Relaxed structures from a DFT study of interstitial H near the interface of HfO2/SiO2 on Si(001)

They can include metastable forms and reference structures, such as a clean host or a free molecule. Learned potentials proposed many of the starting structures, and made any amorphous part.

A periodic cell (H5Hf33O130Si122, net moment 1 μB), relaxed in r2SCAN:
290
Lattice="10.8885 0 0 0 10.8885 0 1.0762 -0.3654 37.9438" pbc="T T T"
O 2.861 2.739 0.132
O 8.317 8.114 0.189
Si 4.042 3.862 0.277
Si 9.463 9.268 0.251
Si 1.599 1.744 0.408
Si 2.009 7.052 0.366
Si 4.109 9.39 0.414
Si 7.199 6.972 0.486
Si 7.517 1.802 0.559
Si 9.185 3.584 0.599
Si 0.245 8.149 1.529
Si 2.831 0.06 1.603
Si 5.68 2.784 1.646
Si 8.49 0.022 1.703
Si 3.037 5.468 1.714
Si 5.635 8.193 1.741
Si 0.11 2.773 1.848
Si 8.303 5.387 1.791
Si 4.282 1.379 2.972
Si 9.785 6.796 2.983
Si 1.533 9.537 2.982
Si 7.041 9.574 3.036
Si 1.568 4.168 3.07
Si 4.342 6.804 3.134
Si 9.792 1.297 3.182
Si 6.93 4.098 3.161
Si 5.638 0.024 4.373
Si 2.926 2.728 4.375
Si 8.361 2.705 4.431
Si 0.211 5.499 4.428
Si 2.911 8.202 4.374
Si 8.413 8.173 4.359
Si 5.666 5.477 4.543
Si 0.261 10.837 4.482
Si 7.012 1.338 5.763
Si 1.605 1.369 5.788
Si 4.236 4.106 5.798
Si 9.74 4.095 5.765
Si 1.536 6.887 5.761
Si 7.073 6.85 5.808
Si 4.29 9.546 5.753
Si 9.74 9.504 5.789
Si 8.377 -0.007 7.105
Si 0.216 2.734 7.125
Si 5.666 2.72 7.14
Si 2.874 5.52 7.109
Si 5.666 8.201 7.131
Si 2.958 0.016 7.152
Si 8.409 5.456 7.157
Si 11.087 8.18 7.157
H 4.447 4.024 7.507
Si 4.324 1.373 8.517
Si 9.726 1.36 8.469
Si 1.567 4.126 8.477
Si 7.025 4.086 8.495
Si 4.295 6.816 8.478
Si 9.754 6.816 8.534
Si 1.575 9.533 8.495
Si 7.04 9.55 8.497
Si 11.066 -0.016 9.825
Si 8.364 2.705 9.847
Si 2.968 2.795 9.818
Si 5.652 5.446 9.845
Si 2.957 8.185 9.85
Si 5.707 0.025 9.861
Si 11.108 5.449 9.878
Si 8.374 8.18 9.874
Si 1.572 1.392 11.063
Si 9.693 4.091 11.192
Si 1.593 6.826 11.214
Si 6.99 6.819 11.215
Si 4.36 9.542 11.192
Si 7.035 1.364 11.283
Si 4.325 4.109 11.264
Si 9.713 9.542 11.263
Si 2.973 0.095 12.397
Si 11.07 2.662 12.429
Si 2.973 5.519 12.601
Si 8.344 5.466 12.572
Si 5.686 8.187 12.628
Si 11.117 8.179 12.578
Si 8.337 -0.034 12.694
Si 5.684 2.734 12.654
Si 1.537 4.047 13.711
Si 1.675 9.615 13.745
Si 4.286 1.317 13.931
Si 9.793 1.331 13.926
Si 9.738 6.82 13.932
Si 7.019 4.125 14.03
Si 4.259 6.924 14.047
Si 7.008 9.487 14.155
Si 2.63 2.523 15.068
Si 10.944 5.187 15.075
Si 0.564 0.19 15.166
Si 8.735 2.972 15.19
Si 3.284 8.779 15.223
Si 5.1 10.406 15.242
Si 5.854 5.771 15.313
Si 8.246 7.851 15.462
O 1.574 1.395 15.615
O 9.852 4.087 15.682
O 7.065 6.769 15.769
H 0.846 5.816 16.157
O 3.058 3.341 16.407
O 8.184 2.192 16.518
H 5.374 -0.048 16.643
O 11.202 10.253 16.566
O 5.111 5.418 16.721
O 2.493 8.658 16.69
O 8.914 8.108 16.951
Si 1.286 9.368 17.539
O 6.476 3.561 17.885
Si 7.859 2.727 18.011
Si 2.591 3.392 17.956
O 10.03 5.923 17.987
O 1.067 3.988 18.078
Si 5.313 4.658 18.123
Si 9.788 7.513 18.194
O 11.227 8.252 18.229
O 9.223 3.482 18.506
O 2.679 1.906 18.564
O 3.826 4.22 18.638
Si 10.5 4.506 18.646
O 1.965 10.269 18.699
O 7.444 1.517 18.974
O 5.947 5.582 19.294
Si 2.069 0.773 19.525
O 9.006 7.752 19.627
O 0.568 1.294 19.89
O 6.666 10.086 19.986
O 10.724 4.761 20.218
Si 7.532 0.56 20.259
O 9.129 0.273 20.439
Si 6.386 5.2 20.809
O 2.934 0.599 20.874
Si 10.391 1.049 21.055
O 7.83 4.544 21.082
Si 9.198 8.005 21.222
Hf 5.998 8.814 21.316
O 5.283 4.168 21.44
O 6.381 6.674 21.51
O 10.367 8.968 21.585
O 7.078 1.224 21.652
O 3.253 5.771 21.665
Hf 9.719 4.48 21.827
O 10.031 2.433 21.899
O 4.145 8.245 21.882
O 9.322 6.595 22.077
O 7.858 8.584 22.052
O 2.849 3.157 22.17
Si 3.888 4.379 22.195
O 1.548 7.709 22.152
O 11.044 0.295 22.336
Si 3.012 7.198 22.371
O 5.391 10.292 22.579
Hf 3.147 1.048 22.788
O 11.291 4.828 23.146
Hf 0.691 9.247 23.124
Hf 7.582 6.65 23.332
O 2.583 9.97 23.288
Hf 6.577 0.863 23.538
O 4.901 1.972 23.585
O 1.589 1.827 23.736
O 6.469 5.023 23.821
O 3.839 4.615 23.852
O 8.859 4.879 23.95
Hf 10.434 1.554 23.957
O 8.408 1.996 24.008
O 3.345 7.221 24.047
O 5.879 7.63 24.039
Hf 4.436 9.208 24.127
Hf 1.844 3.841 24.175
Hf 10.428 6.046 24.734
O 11.46 7.842 24.66
O 10.633 10.616 24.733
O 8.728 7.465 24.788
O 6.218 10.16 24.894
Hf 7.502 3.621 25.013
Hf 5.039 5.938 24.985
O 3.714 0.349 25.058
O 10.997 3.086 25.259
O 6.579 1.685 25.547
O 1.377 5.493 25.468
Hf 4.54 2.212 25.722
O 2.715 3.023 25.901
O 5.586 4.025 25.931
Hf 2.154 7.329 26.01
O 3.714 8.785 26.03
O 6.697 6.285 26.325
O 3.757 6.036 26.508
O 8.601 9.781 26.523
O 9.787 6.007 26.609
Hf 6.817 -0.233 26.758
O 1.453 0.788 26.85
Hf 8.296 7.598 26.784
Hf 10.52 10.433 26.789
O 7.993 3.769 26.906
O 1.278 9.132 26.868
Hf 3.018 10.486 26.904
O 9.921 1.465 27.034
Hf 0.936 2.727 27.158
O 4.688 0.902 27.353
O 6.492 8.829 27.558
Hf 6.506 4.927 27.892
O 9.97 7.956 28.02
O 1.941 6.915 28.07
O 7.263 1.144 28.192
O 10.386 3.925 28.203
O 2.237 3.802 28.32
Hf 8.873 2.507 28.378
O 4.901 3.68 28.454
Hf 3.376 5.482 28.493
O 8.02 6.183 28.549
Hf 9.952 5.866 28.751
O 5.22 6.401 28.848
O 2.769 9.731 28.866
O 10.617 10.345 28.873
Hf 0.831 8.523 28.976
Hf 5.593 1.89 29.205
O 0.92 1.878 29.348
O 7.295 3.481 29.404
Hf 5.76 8.341 29.389
O 5.404 10.498 29.661
O 3.723 1.519 29.897
O 11.066 6.948 30.113
Hf 2.352 2.981 30.201
O 9.274 1.891 30.273
O 2.9 5.124 30.38
O 7.375 8.215 30.369
Hf 3.6 10.374 30.521
Hf 10.895 0.501 30.584
O 9.534 4.676 30.74
O 4.4 8.483 30.89
O 0.919 9.373 30.884
O 5.847 2.511 31.238
Hf 7.924 3.255 31.394
O 1.938 0.869 31.605
O 1.051 3.699 31.655
Si 7.706 8.414 31.938
Si 10.572 4.515 31.959
O 3.499 3.392 32.069
O 7.067 4.938 32.073
Hf 11.16 7.878 32.137
O 9.168 7.853 32.199
O 9.876 0.102 32.276
O 2.39 7.223 32.257
O 7.457 9.962 32.311
Si 4.827 2.608 32.512
Hf 2.511 5.195 32.459
O 7.805 1.717 32.628
O 11.231 5.826 32.622
O 3.202 9.848 32.699
O 6.497 7.6 32.756
Si 8.404 0.256 32.921
O 4.253 1.125 32.884
O 4.718 5.954 32.942
Si 2.739 0.485 32.993
Hf 4.05 7.964 32.958
O 9.754 3.603 33.063
Si 6.369 5.947 33.09
O 5.436 3.323 33.846
O 11.19 8.726 33.929
O 1.918 0.788 34.315
O 2.432 5.208 34.421
O 8.257 0.075 34.544
O 7.178 5.842 34.504
Si 9.975 3.448 34.725
O 3.408 7.627 34.815
O 11.5 2.893 35.067
O 9.249 7.472 35.238
O 3.48 2.549 35.327
O 8.78 2.52 35.254
O 9.63 4.922 35.279
Si 1.949 1.967 35.44
Si 5.108 2.805 35.374
Si 2.436 6.462 35.44
Si 10.747 8.143 35.359
O 6.191 1.576 35.52
Si 8.476 6.066 35.469
Si 7.805 1.25 35.556
O 11.816 6.987 35.73
O 5.438 3.813 36.616
O 10.796 9.227 36.599
O 1.857 1.279 36.906
O 2.867 5.894 36.904
O 7.854 5.999 36.969
O 8.151 0.79 37.057
H 5.842 9.592 37.15
H 10.745 3.649 37.215
O 4.101 7.893 37.877

A periodic cell (H5Hf33O130Si122, net moment 1 μB), relaxed in r2SCAN:
290
Lattice="10.8885 0 0 0 10.8885 0 1.0762 -0.3654 37.9438" pbc="T T T"
O 2.876 2.755 0.113
O 8.346 8.133 0.172
Si 9.488 9.292 0.232
Si 4.052 3.886 0.252
Si 2.042 7.074 0.342
Si 1.616 1.756 0.396
Si 4.14 9.41 0.389
Si 7.536 1.823 0.539
Si 7.229 6.991 0.473
Si 9.212 3.6 0.579
Si 0.285 8.177 1.495
Si 2.857 0.074 1.583
Si 5.704 2.828 1.608
Si 8.512 0.045 1.684
Si 3.049 5.485 1.698
Si 5.664 8.219 1.72
Si 0.128 2.787 1.836
Si 8.343 5.408 1.772
Si 4.3 1.429 2.925
Si 9.844 6.817 2.945
Si 1.558 9.553 2.971
Si 7.066 9.6 3.018
Si 6.952 4.132 3.134
Si 1.585 4.18 3.056
Si 4.368 6.826 3.102
Si 9.807 1.316 3.174
Si 5.661 0.089 4.324
Si 8.472 8.193 4.306
Si 8.368 2.731 4.42
Si 2.955 2.76 4.357
Si 0.239 5.513 4.424
Si 2.937 8.204 4.363
Si 0.284 -0.034 4.471
Si 5.664 5.492 4.514
Si 7.145 6.853 5.716
Si 4.302 9.623 5.678
Si 1.628 1.387 5.774
Si 7.004 1.387 5.767
Si 4.278 4.098 5.792
Si 9.749 4.11 5.762
Si 1.591 6.866 5.775
Si 9.764 9.516 5.778
Si 5.904 8.433 6.874
Si 2.968 0.025 7.149
Si 8.399 0.028 7.099
Si 0.212 2.722 7.117
Si 5.649 2.737 7.132
Si 2.864 5.42 7.121
Si 8.402 5.466 7.154
Si 0.218 8.167 7.156
H 4.987 7.46 7.778
Si 4.322 1.384 8.52
Si 9.732 1.37 8.48
Si 1.539 4.086 8.496
Si 7.007 4.091 8.491
Si 9.753 6.813 8.534
Si 1.583 9.531 8.493
Si 7.084 9.599 8.508
Si 4.029 6.535 8.784
Si 11.061 -0.028 9.832
Si 2.954 2.772 9.842
Si 5.688 0.022 9.867
Si 8.346 2.706 9.852
Si 5.657 5.375 9.936
Si 11.091 5.439 9.889
Si 2.892 8.186 9.928
Si 8.366 8.167 9.876
Si 1.565 1.367 11.086
Si 9.676 4.081 11.204
Si 6.985 6.813 11.237
Si 4.357 9.53 11.211
Si 7.02 1.352 11.296
Si 4.309 4.055 11.321
Si 1.543 6.812 11.263
Si 9.697 9.528 11.276
Si 2.966 0.073 12.424
Si 11.056 2.647 12.439
Si 2.955 5.5 12.615
Si 8.331 5.452 12.592
Si 5.671 8.17 12.649
Si 11.071 8.165 12.621
Si 8.32 -0.047 12.703
Si 5.671 2.687 12.704
Si 1.522 4.027 13.725
Si 1.66 9.594 13.764
Si 9.779 1.313 13.935
Si 4.273 1.28 13.975
Si 7.007 4.108 14.049
Si 9.71 6.799 13.97
Si 4.239 6.899 14.059
Si 6.994 9.471 14.172
Si 2.613 2.503 15.086
Si 10.934 5.168 15.094
Si 0.55 0.173 15.18
Si 8.726 2.955 15.203
Si 3.264 8.748 15.241
Si 5.834 5.752 15.328
Si 5.082 10.367 15.275
Si 8.219 7.832 15.485
O 1.548 1.386 15.636
O 9.846 4.064 15.702
O 7.027 6.764 15.798
H 0.842 5.795 16.172
O 3.042 3.331 16.418
O 8.17 2.175 16.528
O 11.186 10.232 16.578
H 5.36 -0.099 16.678
O 5.083 5.394 16.73
O 2.471 8.625 16.705
O 8.891 8.097 16.97
Si 1.269 9.346 17.552
O 6.464 3.549 17.895
Si 7.846 2.713 18.02
Si 2.577 3.376 17.967
O 10.011 5.907 17.99
O 1.053 3.971 18.089
Si 5.296 4.641 18.134
Si 9.768 7.497 18.206
O 11.207 8.236 18.246
O 9.21 3.466 18.517
O 2.668 1.888 18.567
O 3.812 4.2 18.655
Si 10.486 4.492 18.652
O 1.955 10.25 18.706
O 7.428 1.501 18.977
O 5.933 5.572 19.298
Si 2.058 0.755 19.528
O 8.986 7.732 19.637
O 11.446 1.28 19.891
O 6.658 10.07 19.988
O 10.713 4.755 20.222
Si 7.522 0.545 20.261
O 9.12 0.26 20.439
Si 6.378 5.19 20.811
O 2.924 0.584 20.877
Si 10.381 1.037 21.055
O 7.822 4.534 21.083
Si 9.188 7.993 21.229
Hf 5.99 8.801 21.319
O 5.277 4.157 21.442
O 6.375 6.664 21.512
O 10.359 8.957 21.582
O 7.07 1.211 21.653
O 3.245 5.76 21.663
Hf 9.709 4.469 21.83
O 10.023 2.422 21.898
O 4.136 8.235 21.879
O 9.316 6.585 22.086
O 7.85 8.574 22.06
O 2.841 3.146 22.169
Si 3.88 4.368 22.194
O 1.539 7.698 22.151
O 11.034 0.284 22.337
Si 3.004 7.188 22.369
O 5.38 10.283 22.578
Hf 3.141 1.038 22.789
O 11.284 4.818 23.145
Hf 0.683 9.238 23.122
Hf 7.575 6.642 23.335
O 2.574 9.958 23.288
Hf 6.57 0.853 23.538
O 4.896 1.965 23.583
O 1.582 1.816 23.734
O 6.461 5.013 23.818
O 3.831 4.604 23.851
Hf 10.427 1.543 23.957
O 8.401 1.987 24.006
O 8.852 4.869 23.952
O 3.338 7.212 24.044
O 5.87 7.622 24.036
Hf 4.428 9.199 24.126
Hf 1.836 3.831 24.172
Hf 10.422 6.038 24.731
O 11.454 7.833 24.659
O 10.626 10.605 24.732
O 8.723 7.46 24.786
O 6.211 10.151 24.893
Hf 7.495 3.612 25.01
Hf 5.031 5.929 24.981
O 3.709 0.341 25.053
O 10.991 3.078 25.256
O 6.573 1.676 25.546
O 1.372 5.485 25.465
Hf 4.534 2.206 25.718
O 2.708 3.015 25.898
O 5.58 4.017 25.929
Hf 2.148 7.322 26.006
O 3.708 8.777 26.028
O 6.692 6.278 26.319
O 3.752 6.028 26.504
O 8.594 9.777 26.52
O 9.783 6.001 26.606
Hf 6.81 -0.239 26.756
O 1.447 0.78 26.845
Hf 8.29 7.593 26.78
Hf 10.513 10.425 26.787
O 7.989 3.764 26.901
O 1.273 9.126 26.863
Hf 3.012 10.48 26.899
O 9.916 1.458 27.029
Hf 0.932 2.72 27.155
O 4.682 0.896 27.348
O 6.487 8.82 27.552
Hf 6.503 4.922 27.888
O 9.967 7.953 28.013
O 1.937 6.909 28.066
O 7.259 1.139 28.188
O 10.383 3.92 28.198
O 2.234 3.798 28.315
Hf 8.869 2.502 28.372
O 4.897 3.675 28.451
Hf 3.373 5.478 28.488
O 8.016 6.18 28.544
Hf 9.949 5.861 28.744
O 5.218 6.395 28.843
O 2.765 9.726 28.86
O 10.612 10.341 28.87
Hf 0.829 8.519 28.97
Hf 5.59 1.886 29.198
O 0.919 1.873 29.342
O 7.293 3.479 29.397
Hf 5.76 8.335 29.383
O 5.402 10.492 29.653
O 3.721 1.513 29.892
O 11.063 6.945 30.106
Hf 2.351 2.977 30.195
O 9.273 1.889 30.267
O 2.899 5.12 30.375
O 7.377 8.215 30.361
Hf 3.597 10.37 30.513
Hf 10.893 0.498 30.579
O 9.533 4.675 30.731
O 4.397 8.478 30.88
O 0.92 9.37 30.877
O 5.846 2.509 31.229
Hf 7.923 3.254 31.387
O 1.938 0.867 31.6
O 1.05 3.696 31.647
Si 10.572 4.513 31.949
Si 7.708 8.415 31.93
O 3.498 3.388 32.063
O 7.07 4.938 32.067
Hf 11.162 7.875 32.128
O 2.392 7.219 32.248
O 9.169 7.854 32.193
O 9.876 0.102 32.271
O 7.457 9.962 32.304
Si 4.827 2.605 32.503
Hf 2.509 5.192 32.453
O 7.803 1.717 32.62
O 11.231 5.823 32.614
O 6.498 7.6 32.748
O 3.204 9.845 32.689
Si 8.402 0.257 32.914
O 4.255 1.123 32.876
O 4.722 5.952 32.939
Hf 4.053 7.961 32.946
Si 2.741 0.482 32.986
O 9.753 3.603 33.054
Si 6.372 5.947 33.085
O 5.442 3.323 33.831
O 11.201 8.729 33.915
O 1.922 0.786 34.309
O 2.431 5.212 34.414
O 8.254 0.078 34.537
O 7.186 5.847 34.498
Si 9.979 3.451 34.714
O 3.41 7.634 34.803
O 11.504 2.894 35.053
O 8.782 2.526 35.244
O 9.259 7.481 35.226
O 3.484 2.554 35.311
O 9.639 4.927 35.268
Si 10.756 8.152 35.346
Si 1.954 1.97 35.429
Si 5.11 2.813 35.36
Si 2.44 6.468 35.429
Si 7.808 1.257 35.548
O 6.195 1.586 35.519
Si 8.487 6.074 35.459
O 11.822 6.996 35.726
O 5.438 3.836 36.59
O 10.811 9.247 36.577
O 1.867 1.289 36.898
O 2.883 5.905 36.89
O 8.164 0.796 37.046
O 7.873 6.013 36.962
H 5.871 9.623 37.129
H 10.78 3.664 37.197
O 4.15 7.898 37.844

A periodic cell (H5Hf33O130Si122, charge +1), relaxed in r2SCAN:
290
Lattice="10.8885 0 0 0 10.8885 0 1.0762 -0.3654 37.9438" pbc="T T T"
O 2.85 2.749 0.149
O 8.319 8.132 0.201
Si 9.46 9.29 0.23
Si 4.027 3.878 0.257
Si 2.004 7.06 0.337
Si 1.583 1.753 0.393
Si 4.103 9.406 0.379
Si 7.509 1.821 0.536
Si 7.195 6.991 0.467
Si 9.18 3.604 0.577
Si 0.248 8.169 1.513
Si 2.822 0.065 1.584
Si 5.673 2.81 1.63
Si 8.481 0.044 1.694
Si 3.017 5.481 1.703
Si 5.63 8.223 1.72
Si 0.092 2.788 1.838
Si 8.298 5.404 1.779
Si 4.273 1.393 2.929
Si 9.789 6.81 2.953
Si 1.528 9.549 2.975
Si 7.037 9.593 3.022
Si 6.918 4.129 3.146
Si 1.558 4.171 3.051
Si 4.338 6.827 3.096
Si 9.776 1.317 3.175
Si 2.934 2.742 4.347
Si 8.414 8.177 4.337
Si 5.634 0.066 4.354
Si 8.34 2.731 4.436
Si 0.192 5.501 4.417
Si 2.91 8.209 4.374
Si 0.252 -0.033 4.478
Si 5.627 5.501 4.526
Si 4.275 9.601 5.727
Si 1.593 1.4 5.766
Si 6.966 1.399 5.776
Si 4.223 4.101 5.774
Si 9.71 4.121 5.771
Si 1.53 6.872 5.75
Si 7.051 6.881 5.772
Si 9.721 9.523 5.771
Si 8.354 0.021 7.103
Si 2.941 0.05 7.146
Si 0.202 2.747 7.125
Si 2.827 5.465 7.092
Si 11.071 8.182 7.15
Si 5.684 8.294 7.089
Si 5.625 2.774 7.15
Si 8.354 5.473 7.175
H 5.471 5.663 7.445
Si 4.516 6.607 8.265
Si 9.749 1.336 8.462
Si 4.321 1.388 8.516
Si 1.55 4.112 8.5
Si 7.022 4.066 8.536
Si 9.743 6.811 8.528
Si 1.616 9.496 8.465
Si 7.042 9.57 8.512
Si 11.093 -0.053 9.831
Si 2.966 2.788 9.842
Si 2.998 8.141 9.829
Si 5.702 0.038 9.876
Si 8.385 2.671 9.868
Si 11.093 5.443 9.888
Si 8.372 8.173 9.883
Si 5.702 5.398 9.971
Si 1.582 1.365 11.068
Si 9.699 4.074 11.205
Si 1.62 6.808 11.195
Si 4.381 9.498 11.173
Si 7.043 1.346 11.302
Si 4.318 4.082 11.318
Si 7.015 6.821 11.266
Si 9.724 9.523 11.267
Si 2.97 0.054 12.404
Si 11.082 2.645 12.45
Si 8.359 5.435 12.613
Si 2.967 5.508 12.63
Si 11.131 8.162 12.584
Si 8.342 -0.056 12.715
Si 5.697 2.705 12.693
Si 5.697 8.186 12.665
Si 1.542 4.03 13.731
Si 1.686 9.584 13.757
Si 4.29 1.274 13.937
Si 9.803 1.309 13.93
Si 9.76 6.798 13.947
Si 7.025 4.099 14.059
Si 4.263 6.913 14.059
Si 7.02 9.477 14.189
Si 2.636 2.502 15.084
Si 10.958 5.165 15.108
Si 0.569 0.165 15.186
Si 8.746 2.942 15.223
Si 5.858 5.755 15.337
Si 3.292 8.76 15.256
Si 5.111 10.391 15.279
Si 8.263 7.832 15.483
O 1.573 1.378 15.614
O 9.859 4.064 15.691
O 7.081 6.745 15.763
H 0.865 5.792 16.183
O 3.071 3.314 16.415
O 8.203 2.153 16.539
O 11.211 10.221 16.572
H 5.376 -0.044 16.673
O 5.099 5.426 16.734
O 2.496 8.634 16.707
O 8.928 8.088 16.96
Si 1.291 9.345 17.567
O 6.496 3.572 17.835
Si 7.862 2.717 18.027
Si 2.599 3.37 17.971
O 10.038 5.899 17.982
O 1.076 3.97 18.078
Si 5.323 4.647 18.132
Si 9.794 7.487 18.215
O 11.233 8.226 18.241
O 9.233 3.464 18.507
O 2.685 1.881 18.564
O 3.84 4.195 18.641
Si 10.51 4.488 18.662
O 1.97 10.255 18.709
O 7.404 1.532 18.994
O 5.961 5.565 19.296
Si 2.074 0.76 19.544
O 9.002 7.729 19.63
O 0.574 1.286 19.894
O 6.663 10.079 19.985
O 10.733 4.753 20.224
Si 7.526 0.553 20.266
O 9.129 0.28 20.407
Si 6.392 5.194 20.819
O 2.942 0.586 20.884
Si 10.385 1.045 21.053
O 7.836 4.534 21.078
Si 9.198 7.999 21.227
Hf 5.995 8.814 21.328
O 5.285 4.163 21.44
O 6.388 6.672 21.506
O 10.374 8.963 21.561
O 7.089 1.207 21.664
O 3.254 5.764 21.661
Hf 9.719 4.475 21.839
O 10.028 2.43 21.893
O 4.141 8.239 21.864
O 9.323 6.591 22.08
O 1.546 7.702 22.146
O 7.863 8.584 22.054
O 2.854 3.148 22.169
Si 3.889 4.373 22.197
O 11.025 0.286 22.335
Si 3.011 7.193 22.364
O 5.381 10.294 22.583
Hf 3.153 1.044 22.803
O 11.293 4.826 23.145
Hf 0.688 9.24 23.118
Hf 7.583 6.653 23.337
O 2.577 9.962 23.287
Hf 6.577 0.858 23.551
O 4.906 1.975 23.591
O 1.584 1.821 23.73
O 6.469 5.025 23.816
O 3.837 4.612 23.852
O 8.859 4.875 23.946
Hf 10.429 1.547 23.959
O 8.405 1.995 24.009
O 3.345 7.22 24.04
O 5.877 7.634 24.027
Hf 4.43 9.206 24.131
Hf 1.843 3.837 24.174
Hf 10.428 6.042 24.736
O 11.459 7.836 24.654
O 10.63 10.609 24.731
O 8.73 7.465 24.788
O 6.212 10.156 24.899
O 3.709 0.351 25.05
Hf 7.5 3.62 25.011
Hf 5.036 5.939 24.98
O 10.994 3.085 25.255
O 1.377 5.489 25.468
O 6.579 1.682 25.554
Hf 4.54 2.215 25.726
O 2.712 3.019 25.898
O 5.584 4.026 25.925
Hf 2.151 7.328 26.006
O 3.709 8.784 26.029
O 6.694 6.285 26.318
O 3.756 6.036 26.504
O 8.595 9.78 26.521
O 9.784 6.003 26.608
Hf 6.811 -0.237 26.763
O 1.446 0.787 26.846
Hf 8.291 7.599 26.783
Hf 10.513 10.431 26.785
O 7.99 3.769 26.904
O 1.272 9.13 26.863
Hf 3.01 10.486 26.899
O 9.914 1.464 27.028
Hf 0.929 2.726 27.153
O 4.682 0.898 27.351
O 6.49 8.821 27.557
Hf 6.501 4.927 27.886
O 9.966 7.954 28.016
O 1.935 6.912 28.066
O 7.258 1.14 28.196
O 10.381 3.923 28.202
O 2.232 3.799 28.316
Hf 8.867 2.505 28.373
O 4.896 3.674 28.443
Hf 3.369 5.48 28.485
O 8.015 6.183 28.545
Hf 9.946 5.864 28.746
O 5.214 6.396 28.845
O 2.762 9.729 28.858
O 10.61 10.344 28.87
Hf 0.827 8.523 28.969
Hf 5.587 1.888 29.198
O 0.913 1.876 29.345
O 7.287 3.48 29.399
Hf 5.755 8.335 29.385
O 5.395 10.49 29.654
O 3.718 1.516 29.897
O 11.059 6.95 30.111
Hf 2.345 2.979 30.195
O 9.266 1.892 30.272
O 2.895 5.124 30.375
O 7.371 8.216 30.366
Hf 3.591 10.371 30.512
Hf 10.887 0.501 30.578
O 9.524 4.677 30.737
O 4.391 8.479 30.886
O 0.917 9.375 30.878
O 5.841 2.51 31.234
Hf 7.916 3.255 31.385
O 1.932 0.872 31.603
O 1.043 3.702 31.649
Si 7.699 8.418 31.933
Si 10.565 4.518 31.952
O 3.49 3.393 32.066
O 7.061 4.938 32.071
Hf 11.151 7.879 32.121
O 9.159 7.858 32.203
O 9.87 0.102 32.274
O 2.381 7.225 32.252
O 7.447 9.966 32.31
Hf 2.501 5.198 32.445
Si 4.819 2.609 32.504
O 7.799 1.724 32.633
O 11.222 5.828 32.618
O 3.2 9.851 32.697
O 6.488 7.603 32.752
Si 8.396 0.259 32.913
O 4.246 1.132 32.894
O 4.71 5.955 32.939
Hf 4.044 7.966 32.944
Si 2.734 0.487 32.987
O 9.749 3.607 33.062
Si 6.36 5.95 33.081
O 5.428 3.33 33.838
O 11.191 8.73 33.92
O 1.911 0.791 34.311
O 2.415 5.208 34.413
O 8.25 0.079 34.542
O 7.17 5.848 34.499
Si 9.967 3.455 34.715
O 3.4 7.631 34.812
O 11.49 2.899 35.071
O 9.244 7.483 35.24
O 8.775 2.529 35.261
O 3.471 2.555 35.335
O 9.624 4.928 35.28
Si 10.744 8.15 35.343
Si 1.939 1.974 35.426
Si 5.097 2.812 35.358
Si 2.425 6.466 35.421
Si 7.796 1.259 35.542
O 6.183 1.588 35.524
Si 8.471 6.075 35.453
O 11.81 6.999 35.739
O 5.421 3.825 36.605
O 10.789 9.243 36.586
O 1.844 1.289 36.9
O 2.856 5.893 36.89
O 8.138 0.797 37.05
O 7.85 6.014 36.961
H 5.826 9.617 37.116
H 10.753 3.683 37.205
O 4.11 7.89 37.863
